Crystal record: Hf4Zn2Sn5 (P2/m)

Hf4Zn2Sn5 was built from Zr4Zn2In5 (P2/m; itself a constructed crystal) by replacing Zr by Hf, then replacing In by Sn.

Structure relaxed by r2SCAN in our DFT code. Relaxed separately: the hybrid HSE06 (our DFT code), PBEsol (our DFT code) and the machine-learned potential SevenNet-l3i5.

Computing times, on virtual CPUs of a shared AMD EPYC server
Method | k-points | One run
r2SCAN (our DFT code) | 4×10×3 | 91 s on 1 CPU
r2SCAN (VASP) | 4×10×3 | not given
PBEsol (our DFT code) | 4×10×3 | 50 s on 1 CPU
r2SCAN+SOC (our DFT code) | 4×10×3 | 1.7 min on 4 CPUs
r2SCAN-L (VASP) | 4×10×3 | not given
HSE06 (our DFT code) | 4×10×3 | 50 s on 8 CPUs
HISS (our DFT code) | 4×10×3 | 58 s on 8 CPUs
SevenNet-l3i5 | n/a | 1 s on 1 CPU
One run is the wall time to compute the 11-atom cell from scratch, at fixed geometry with those k-points, plus any analysis of its bands, orbitals and charges, which differs between methods.

HSE06 tends to make a metal's bands too wide and its moments too large, so a GGA is often nearer to measurement. The density of states is a broadened average over interpolated bands, and can be 20% or more from the value at the Fermi level itself.

{"space_group": "P2/m (No. 10)", "abc_angstrom": [7.632, 3.111, 9.783], "angles": [90, 90.26, 90], "sites": [["Zn", "2n", 0.4312, 0.5, 0.3787], ["Hf", "2m", 0.242, 0, 0.58], ["Hf", "2m", 0.3109, 0, 0.1128], ["Sn", "1b", 0, 0.5, 0], ["Sn", "2n", 0.0823, 0.5, 0.3306], ["Sn", "2n", 0.6488, 0.5, 0.1623]]}

Property | r2SCAN | HSE06 | PBEsol | SevenNet-l3i5
Formation energy (eV/atom) | −0.170 | −0.184 | −0.235 | −0.198
Volume per atom (Å³) | 21.11 | 21.27 | 20.57 | 21.65
Bulk modulus (GPa) | n/a | n/a | n/a | 76
Density of states within 0.4 eV of E_F (states/eV per atom) | 0.52 | 0.46 | 0.57 | n/a
Highest phonon at Γ (cm⁻¹) | n/a | n/a | 208 | 227

It has no band gap in r2SCAN. It has none in HSE06 or HISS either.

At 0 K, PBEsol finds no imaginary vibration at the zone centre, though SevenNet-l3i5 finds it unstable, with imaginary vibration in a supercell of 44 atoms (down to 26i cm⁻¹).